Relaxed structures from a DFT study of SiHI2 adsorbed on Si-terminated CoSi2(111)

They can include metastable forms and reference structures, such as a clean host or a free molecule. Learned potentials proposed many of the starting structures, and made any amorphous part.

A slab (Co36HI2Si73), relaxed in rev-vdW-DF2 with the first 54 atoms held:
112
Lattice="11.3475 0 0 -5.6737 9.8272 0 0 0 27.5" pbc="T T F"
Si 0 2.184 6
Si 3.783 2.184 6
Si 7.565 2.184 6
Si -1.891 5.46 6
Si 1.891 5.46 6
Si 5.674 5.46 6
Si -3.782 8.735 6
Si 0 8.735 6
Si 3.783 8.735 6
Co 1.891 1.092 6.772
Co 5.674 1.092 6.772
Co 9.456 1.092 6.772
Co 0 4.368 6.772
Co 3.783 4.368 6.772
Co 7.565 4.368 6.772
Co -1.891 7.643 6.772
Co 1.891 7.643 6.772
Co 5.674 7.643 6.772
Si 0 0 7.544
Si 3.783 0 7.544
Si 7.565 0 7.544
Si -1.891 3.276 7.544
Si 1.891 3.276 7.544
Si 5.674 3.276 7.544
Si -3.783 6.552 7.544
Si 0 6.552 7.544
Si 3.783 6.552 7.544
Si 1.891 1.092 9.088
Si 5.674 1.092 9.088
Si 9.456 1.092 9.088
Si 0 4.368 9.088
Si 3.783 4.368 9.088
Si 7.565 4.368 9.088
Si -1.891 7.643 9.088
Si 1.891 7.643 9.088
Si 5.674 7.643 9.088
Co 0 0 9.861
Co 3.783 0 9.861
Co 7.565 0 9.861
Co -1.891 3.276 9.861
Co 1.891 3.276 9.861
Co 5.674 3.276 9.861
Co -3.783 6.552 9.861
Co 0 6.552 9.861
Co 3.783 6.552 9.861
Si 0 2.184 10.633
Si 3.783 2.184 10.633
Si 7.565 2.184 10.633
Si -1.891 5.46 10.633
Si 1.891 5.46 10.633
Si 5.674 5.46 10.633
Si -3.782 8.735 10.633
Si 0 8.735 10.633
Si 3.783 8.735 10.633
Si -1.859 3.259 12.191
Si 1.922 3.261 12.191
Si 5.702 3.259 12.188
Si -3.746 6.526 12.196
Si 0.023 6.529 12.187
Si 3.801 6.524 12.194
Si -5.636 9.824 12.195
Si -1.863 9.809 12.187
Si 1.921 9.807 12.187
Co 3.811 2.169 12.929
Co 7.59 2.165 12.928
Co 5.698 5.441 12.937
Co -3.75 8.716 12.934
Co 0.024 8.718 12.932
Co 3.818 8.718 12.926
Co 0.031 2.188 12.956
Co -1.857 5.432 12.953
Co 1.899 5.435 12.96
Si 1.916 1.08 13.706
Si 5.694 1.08 13.699
Si 9.48 1.081 13.697
Si 3.8 4.352 13.716
Si 7.586 4.35 13.71
Si -1.864 7.624 13.718
Si 1.913 7.631 13.681
Si 5.701 7.628 13.708
Si 0.019 4.358 13.782
Si 3.815 2.164 15.236
Si 7.567 2.16 15.231
Si -3.749 8.718 15.248
Si 0.02 8.744 15.238
Si 3.818 8.726 15.237
Si 0.027 2.194 15.276
Si -1.872 5.437 15.264
Si 1.893 5.439 15.283
Si 5.694 5.44 15.251
Co 1.912 1.079 16.003
Co 5.688 1.083 16.008
Co 9.482 1.081 15.991
Co 3.791 4.351 16.021
Co 7.581 4.351 16.015
Co -1.861 7.62 16.029
Co 1.921 7.639 15.962
Co 5.703 7.631 16.015
Co 0.011 4.369 16.224
Si 1.954 3.232 16.704
Si 9.41 3.219 16.67
Si 5.684 3.264 16.709
Si -3.77 6.542 16.699
Si 3.814 6.543 16.662
Si 0.033 6.617 16.689
Si -5.658 9.814 16.68
Si -1.876 9.819 16.704
Si 1.911 9.826 16.67
Si -0.243 4.487 18.473
H -1.56 4.902 19.056
I 1.128 6.381 19.59
I 0.365 2.485 19.869

A slab (Co36HI2Si73), relaxed in rev-vdW-DF2 with the first 54 atoms held:
112
Lattice="11.3475 0 0 -5.6737 9.8272 0 0 0 27.5" pbc="T T F"
Si 0 2.184 6
Si 3.783 2.184 6
Si 7.565 2.184 6
Si -1.891 5.46 6
Si 1.891 5.46 6
Si 5.674 5.46 6
Si -3.782 8.735 6
Si 0 8.735 6
Si 3.783 8.735 6
Co 1.891 1.092 6.772
Co 5.674 1.092 6.772
Co 9.456 1.092 6.772
Co 0 4.368 6.772
Co 3.783 4.368 6.772
Co 7.565 4.368 6.772
Co -1.891 7.643 6.772
Co 1.891 7.643 6.772
Co 5.674 7.643 6.772
Si 0 0 7.544
Si 3.783 0 7.544
Si 7.565 0 7.544
Si -1.891 3.276 7.544
Si 1.891 3.276 7.544
Si 5.674 3.276 7.544
Si -3.783 6.552 7.544
Si 0 6.552 7.544
Si 3.783 6.552 7.544
Si 1.891 1.092 9.088
Si 5.674 1.092 9.088
Si 9.456 1.092 9.088
Si 0 4.368 9.088
Si 3.783 4.368 9.088
Si 7.565 4.368 9.088
Si -1.891 7.643 9.088
Si 1.891 7.643 9.088
Si 5.674 7.643 9.088
Co 0 0 9.861
Co 3.783 0 9.861
Co 7.565 0 9.861
Co -1.891 3.276 9.861
Co 1.891 3.276 9.861
Co 5.674 3.276 9.861
Co -3.783 6.552 9.861
Co 0 6.552 9.861
Co 3.783 6.552 9.861
Si 0 2.184 10.633
Si 3.783 2.184 10.633
Si 7.565 2.184 10.633
Si -1.891 5.46 10.633
Si 1.891 5.46 10.633
Si 5.674 5.46 10.633
Si -3.782 8.735 10.633
Si 0 8.735 10.633
Si 3.783 8.735 10.633
Si -1.862 3.256 12.188
Si 1.913 3.262 12.192
Si 5.683 3.259 12.193
Si -3.77 6.544 12.197
Si 0.024 6.529 12.19
Si 3.803 6.534 12.176
Si -5.648 9.815 12.186
Si -1.874 9.825 12.188
Si 1.914 9.816 12.182
Co 7.585 2.175 12.931
Co -1.876 5.44 12.932
Co 1.92 5.445 12.946
Co 0.015 8.725 12.915
Co 3.804 8.721 12.928
Co 0.028 2.164 12.956
Co 3.788 2.174 12.964
Co 5.683 5.444 12.951
Co -3.76 8.74 12.956
Si 5.687 1.081 13.702
Si 9.47 1.083 13.7
Si 0.022 4.361 13.707
Si 3.794 4.356 13.75
Si 7.574 4.359 13.712
Si -1.874 7.633 13.698
Si 1.906 7.636 13.684
Si 5.69 7.638 13.698
Si 1.905 1.086 13.768
Si 7.577 2.164 15.232
Si -1.886 5.449 15.24
Si 0.038 8.71 15.209
Si 3.775 8.748 15.213
Si 0.002 2.166 15.262
Si 3.795 2.156 15.27
Si 5.655 5.444 15.263
Si 1.927 5.464 15.255
Si -3.759 8.74 15.266
Co 5.682 1.069 16.005
Co 9.456 1.093 16.021
Co 0.002 4.367 16.013
Co 7.558 4.356 16.024
Co -1.872 7.633 16
Co 1.905 7.637 15.988
Co 5.685 7.636 15.996
Co 1.889 1.097 16.134
Co 3.79 4.303 16.146
Si 1.841 3.317 16.633
Si -3.762 6.545 16.647
Si 5.607 9.787 16.642
Si 5.719 3.213 16.697
Si 9.449 3.285 16.69
Si 0.005 6.555 16.679
Si 3.776 6.665 16.742
Si -1.803 9.763 16.695
Si 1.887 9.814 16.683
Si 4.056 4.912 18.294
I 2.367 0.8 18.752
H 5.345 5.056 19.044
I 2.323 4.769 20.063

A slab (Co36HI2Si73), relaxed in rev-vdW-DF2 with the first 54 atoms held:
112
Lattice="11.3475 0 0 -5.6737 9.8272 0 0 0 27.5" pbc="T T F"
Si 0 2.184 6
Si 3.783 2.184 6
Si 7.565 2.184 6
Si -1.891 5.46 6
Si 1.891 5.46 6
Si 5.674 5.46 6
Si -3.782 8.735 6
Si 0 8.735 6
Si 3.783 8.735 6
Co 1.891 1.092 6.772
Co 5.674 1.092 6.772
Co 9.456 1.092 6.772
Co 0 4.368 6.772
Co 3.783 4.368 6.772
Co 7.565 4.368 6.772
Co -1.891 7.643 6.772
Co 1.891 7.643 6.772
Co 5.674 7.643 6.772
Si 0 0 7.544
Si 3.783 0 7.544
Si 7.565 0 7.544
Si -1.891 3.276 7.544
Si 1.891 3.276 7.544
Si 5.674 3.276 7.544
Si -3.783 6.552 7.544
Si 0 6.552 7.544
Si 3.783 6.552 7.544
Si 1.891 1.092 9.088
Si 5.674 1.092 9.088
Si 9.456 1.092 9.088
Si 0 4.368 9.088
Si 3.783 4.368 9.088
Si 7.565 4.368 9.088
Si -1.891 7.643 9.088
Si 1.891 7.643 9.088
Si 5.674 7.643 9.088
Co 0 0 9.861
Co 3.783 0 9.861
Co 7.565 0 9.861
Co -1.891 3.276 9.861
Co 1.891 3.276 9.861
Co 5.674 3.276 9.861
Co -3.783 6.552 9.861
Co 0 6.552 9.861
Co 3.783 6.552 9.861
Si 0 2.184 10.633
Si 3.783 2.184 10.633
Si 7.565 2.184 10.633
Si -1.891 5.46 10.633
Si 1.891 5.46 10.633
Si 5.674 5.46 10.633
Si -3.782 8.735 10.633
Si 0 8.735 10.633
Si 3.783 8.735 10.633
Si -1.861 3.272 12.197
Si 1.921 3.256 12.187
Si 5.706 3.256 12.187
Si -3.749 6.536 12.191
Si 0.028 6.534 12.19
Si 3.813 6.534 12.187
Si -5.63 9.809 12.196
Si -1.861 9.807 12.191
Si 1.91 9.808 12.195
Co 0.027 2.171 12.936
Co 3.811 2.168 12.927
Co 7.594 2.171 12.936
Co 1.918 5.44 12.929
Co 5.703 5.44 12.929
Co 3.812 8.725 12.927
Co -1.864 5.461 12.954
Co -3.739 8.713 12.958
Co 0.011 8.711 12.956
Si 1.917 1.081 13.708
Si 5.695 1.079 13.709
Si 9.479 1.082 13.714
Si 0.022 4.36 13.717
Si 3.806 4.353 13.698
Si 7.589 4.358 13.716
Si 1.914 7.629 13.688
Si 5.698 7.628 13.692
Si -1.868 7.63 13.782
Si 3.805 2.187 15.233
Si 1.93 5.434 15.234
Si 5.68 5.434 15.234
Si 3.807 8.729 15.24
Si 0.023 2.179 15.252
Si 7.586 2.178 15.251
Si -1.871 5.462 15.268
Si -3.744 8.719 15.278
Si 0.007 8.718 15.278
Co 1.914 1.084 16.007
Co 5.691 1.082 16.009
Co 9.477 1.083 16.024
Co 0.017 4.365 16.026
Co 3.803 4.353 16.006
Co 7.588 4.364 16.024
Co 1.916 7.634 15.974
Co 5.693 7.633 15.981
Co -1.87 7.635 16.221
Si 3.799 0.057 16.698
Si -1.876 3.264 16.7
Si 1.909 3.269 16.707
Si 5.687 3.268 16.706
Si 0.081 6.519 16.676
Si 3.798 6.542 16.679
Si 7.518 6.517 16.676
Si -5.659 9.821 16.686
Si 1.907 9.821 16.68
Si -1.874 7.418 18.503
H -1.907 6.024 19.052
I 0.142 8.328 19.754
I -3.799 8.465 19.78

A slab (Co36HI2Si73), relaxed in rev-vdW-DF2 with the first 54 atoms held:
112
Lattice="11.3475 0 0 -5.6737 9.8272 0 0 0 27.5" pbc="T T F"
Si 0 2.184 6
Si 3.783 2.184 6
Si 7.565 2.184 6
Si -1.891 5.46 6
Si 1.891 5.46 6
Si 5.674 5.46 6
Si -3.782 8.735 6
Si 0 8.735 6
Si 3.783 8.735 6
Co 1.891 1.092 6.772
Co 5.674 1.092 6.772
Co 9.456 1.092 6.772
Co 0 4.368 6.772
Co 3.783 4.368 6.772
Co 7.565 4.368 6.772
Co -1.891 7.643 6.772
Co 1.891 7.643 6.772
Co 5.674 7.643 6.772
Si 0 0 7.544
Si 3.783 0 7.544
Si 7.565 0 7.544
Si -1.891 3.276 7.544
Si 1.891 3.276 7.544
Si 5.674 3.276 7.544
Si -3.783 6.552 7.544
Si 0 6.552 7.544
Si 3.783 6.552 7.544
Si 1.891 1.092 9.088
Si 5.674 1.092 9.088
Si 9.456 1.092 9.088
Si 0 4.368 9.088
Si 3.783 4.368 9.088
Si 7.565 4.368 9.088
Si -1.891 7.643 9.088
Si 1.891 7.643 9.088
Si 5.674 7.643 9.088
Co 0 0 9.861
Co 3.783 0 9.861
Co 7.565 0 9.861
Co -1.891 3.276 9.861
Co 1.891 3.276 9.861
Co 5.674 3.276 9.861
Co -3.783 6.552 9.861
Co 0 6.552 9.861
Co 3.783 6.552 9.861
Si 0 2.184 10.633
Si 3.783 2.184 10.633
Si 7.565 2.184 10.633
Si -1.891 5.46 10.633
Si 1.891 5.46 10.633
Si 5.674 5.46 10.633
Si -3.782 8.735 10.633
Si 0 8.735 10.633
Si 3.783 8.735 10.633
Si -1.858 3.262 12.19
Si 1.921 3.258 12.191
Si 5.704 3.26 12.187
Si -3.742 6.528 12.197
Si 0.029 6.53 12.19
Si 3.806 6.523 12.195
Si -5.637 9.821 12.195
Si -1.863 9.809 12.187
Si 1.923 9.809 12.187
Co 3.811 2.167 12.927
Co 7.591 2.169 12.929
Co 5.705 5.442 12.937
Co -3.752 8.717 12.937
Co 0.026 8.72 12.929
Co 3.817 8.715 12.927
Co 0.029 2.186 12.956
Co -1.851 5.436 12.954
Co 1.904 5.433 12.956
Si 1.916 1.081 13.708
Si 5.695 1.079 13.698
Si 9.479 1.079 13.69
Si 3.805 4.351 13.708
Si 7.592 4.352 13.717
Si -1.865 7.628 13.717
Si 1.913 7.63 13.69
Si 5.699 7.628 13.715
Si 0.022 4.355 13.781
Si 3.818 2.163 15.232
Si 7.568 2.163 15.234
Si 0.02 8.743 15.234
Si 3.81 8.719 15.239
Si 0.025 2.188 15.277
Si -1.859 5.441 15.267
Si 1.9 5.435 15.277
Si 5.702 5.443 15.253
Si -3.754 8.719 15.252
Co 1.915 1.081 16.007
Co 5.691 1.082 16.006
Co 9.476 1.077 15.977
Co 3.803 4.352 16.007
Co 7.594 4.354 16.026
Co -1.865 7.625 16.026
Co 1.914 7.633 15.978
Co 5.696 7.63 16.025
Co 0.02 4.356 16.219
Si 1.964 3.234 16.698
Si 9.421 3.222 16.674
Si 5.689 3.263 16.707
Si -3.772 6.545 16.705
Si 3.8 6.541 16.68
Si 0.029 6.609 16.673
Si -5.656 9.817 16.68
Si -1.873 9.821 16.707
Si 1.907 9.818 16.678
Si -0.178 4.473 18.5
H -1.386 5.174 19.044
I -0.319 2.274 19.76
I 1.662 5.684 19.761

A slab (Co36HI2Si73), relaxed in rev-vdW-DF2 with the first 54 atoms held:
112
Lattice="11.3475 0 0 -5.6737 9.8272 0 0 0 27.5" pbc="T T F"
Si 0 2.184 6
Si 3.783 2.184 6
Si 7.565 2.184 6
Si -1.891 5.46 6
Si 1.891 5.46 6
Si 5.674 5.46 6
Si -3.782 8.735 6
Si 0 8.735 6
Si 3.783 8.735 6
Co 1.891 1.092 6.772
Co 5.674 1.092 6.772
Co 9.456 1.092 6.772
Co 0 4.368 6.772
Co 3.783 4.368 6.772
Co 7.565 4.368 6.772
Co -1.891 7.643 6.772
Co 1.891 7.643 6.772
Co 5.674 7.643 6.772
Si 0 0 7.544
Si 3.783 0 7.544
Si 7.565 0 7.544
Si -1.891 3.276 7.544
Si 1.891 3.276 7.544
Si 5.674 3.276 7.544
Si -3.783 6.552 7.544
Si 0 6.552 7.544
Si 3.783 6.552 7.544
Si 1.891 1.092 9.088
Si 5.674 1.092 9.088
Si 9.456 1.092 9.088
Si 0 4.368 9.088
Si 3.783 4.368 9.088
Si 7.565 4.368 9.088
Si -1.891 7.643 9.088
Si 1.891 7.643 9.088
Si 5.674 7.643 9.088
Co 0 0 9.861
Co 3.783 0 9.861
Co 7.565 0 9.861
Co -1.891 3.276 9.861
Co 1.891 3.276 9.861
Co 5.674 3.276 9.861
Co -3.783 6.552 9.861
Co 0 6.552 9.861
Co 3.783 6.552 9.861
Si 0 2.184 10.633
Si 3.783 2.184 10.633
Si 7.565 2.184 10.633
Si -1.891 5.46 10.633
Si 1.891 5.46 10.633
Si 5.674 5.46 10.633
Si -3.782 8.735 10.633
Si 0 8.735 10.633
Si 3.783 8.735 10.633
Si -1.85 3.255 12.195
Si 1.916 3.256 12.192
Si 5.687 3.258 12.195
Si -3.75 6.546 12.195
Si 0.03 6.533 12.188
Si 3.813 6.534 12.187
Si -5.638 9.81 12.188
Si -1.862 9.813 12.19
Si 1.923 9.811 12.186
Co 7.588 2.174 12.927
Co -1.86 5.442 12.936
Co 1.917 5.444 12.93
Co 5.702 5.449 12.932
Co 0.031 8.719 12.927
Co 3.813 8.716 12.932
Co 0.04 2.158 12.962
Co 3.788 2.162 12.956
Co -3.749 8.735 12.952
Si 5.691 1.078 13.698
Si 9.476 1.077 13.68
Si 0.027 4.353 13.716
Si 3.803 4.356 13.706
Si 7.586 4.36 13.706
Si -1.865 7.632 13.707
Si 1.914 7.629 13.698
Si 5.7 7.637 13.715
Si 1.91 1.075 13.783
Si 7.574 2.184 15.238
Si -1.864 5.451 15.249
Si 1.913 5.461 15.238
Si 5.691 5.461 15.246
Si 0.038 8.714 15.229
Si 3.784 8.712 15.239
Si 0.034 2.161 15.284
Si 3.778 2.168 15.275
Si -3.752 8.73 15.264
Co 5.686 1.088 15.993
Co 9.462 1.088 15.961
Co 0.029 4.351 16.024
Co 3.802 4.359 16.005
Co 7.578 4.368 16.013
Co -1.867 7.633 16.011
Co 1.908 7.628 16.008
Co 5.696 7.648 16.025
Co 1.899 1.07 16.224
Si -1.888 3.286 16.665
Si 1.913 3.327 16.705
Si 5.692 3.272 16.68
Si -3.769 6.545 16.692
Si 0.017 6.543 16.709
Si 3.796 6.544 16.701
Si -1.806 9.788 16.671
Si 1.892 9.818 16.669
Si 5.615 9.793 16.69
Si 1.921 0.809 18.467
H -3.402 9.313 19.078
I -0.447 0.913 19.553
I 3.23 2.433 19.872

A slab (Co36HI2Si73), relaxed in rev-vdW-DF2 with the first 54 atoms held:
112
Lattice="11.3475 0 0 -5.6737 9.8272 0 0 0 27.5" pbc="T T F"
Si 0 2.184 6
Si 3.783 2.184 6
Si 7.565 2.184 6
Si -1.891 5.46 6
Si 1.891 5.46 6
Si 5.674 5.46 6
Si -3.782 8.735 6
Si 0 8.735 6
Si 3.783 8.735 6
Co 1.891 1.092 6.772
Co 5.674 1.092 6.772
Co 9.456 1.092 6.772
Co 0 4.368 6.772
Co 3.783 4.368 6.772
Co 7.565 4.368 6.772
Co -1.891 7.643 6.772
Co 1.891 7.643 6.772
Co 5.674 7.643 6.772
Si 0 0 7.544
Si 3.783 0 7.544
Si 7.565 0 7.544
Si -1.891 3.276 7.544
Si 1.891 3.276 7.544
Si 5.674 3.276 7.544
Si -3.783 6.552 7.544
Si 0 6.552 7.544
Si 3.783 6.552 7.544
Si 1.891 1.092 9.088
Si 5.674 1.092 9.088
Si 9.456 1.092 9.088
Si 0 4.368 9.088
Si 3.783 4.368 9.088
Si 7.565 4.368 9.088
Si -1.891 7.643 9.088
Si 1.891 7.643 9.088
Si 5.674 7.643 9.088
Co 0 0 9.861
Co 3.783 0 9.861
Co 7.565 0 9.861
Co -1.891 3.276 9.861
Co 1.891 3.276 9.861
Co 5.674 3.276 9.861
Co -3.783 6.552 9.861
Co 0 6.552 9.861
Co 3.783 6.552 9.861
Si 0 2.184 10.633
Si 3.783 2.184 10.633
Si 7.565 2.184 10.633
Si -1.891 5.46 10.633
Si 1.891 5.46 10.633
Si 5.674 5.46 10.633
Si -3.782 8.735 10.633
Si 0 8.735 10.633
Si 3.783 8.735 10.633
Si -1.856 3.262 12.193
Si 1.914 3.259 12.192
Si 5.69 3.253 12.187
Si -3.747 6.543 12.197
Si 0.023 6.532 12.176
Si 3.805 6.528 12.19
Si -5.642 9.825 12.189
Si -1.868 9.812 12.185
Si 1.917 9.816 12.182
Co 7.587 2.174 12.932
Co 1.905 5.443 12.946
Co 5.703 5.438 12.931
Co 0.025 8.72 12.927
Co 3.813 8.723 12.914
Co 0.033 2.174 12.964
Co 3.794 2.161 12.953
Co -1.858 5.444 12.954
Co -3.76 8.739 12.956
Si 5.694 1.083 13.7
Si 9.476 1.08 13.703
Si 3.797 4.358 13.703
Si 7.59 4.358 13.714
Si -1.871 7.638 13.698
Si 1.912 7.635 13.684
Si 5.693 7.63 13.696
Si 1.909 1.086 13.766
Si 0.022 4.354 13.75
Si 7.58 2.163 15.233
Si 5.698 5.446 15.238
Si 0.034 8.747 15.213
Si 3.771 8.709 15.207
Si 0.011 2.154 15.27
Si 3.807 2.166 15.26
Si -1.846 5.443 15.264
Si 1.881 5.464 15.255
Si -3.778 8.739 15.266
Co 5.697 1.092 16.019
Co 9.468 1.067 16.008
Co 3.804 4.368 16.008
Co 7.596 4.354 16.026
Co -1.879 7.635 15.997
Co 1.901 7.637 15.988
Co 5.678 7.631 15.997
Co 1.914 1.097 16.129
Co 0.012 4.3 16.148
Si 1.961 3.318 16.628
Si -1.81 9.79 16.638
Si 9.428 3.21 16.704
Si 5.694 3.283 16.689
Si 7.558 6.544 16.65
Si 3.792 6.553 16.672
Si 0.028 6.661 16.739
Si 1.908 9.812 16.683
Si 5.601 9.76 16.696
Si -0.267 4.912 18.295
I 1.434 0.8 18.747
H -1.553 5.066 19.048
I 1.47 4.762 20.06
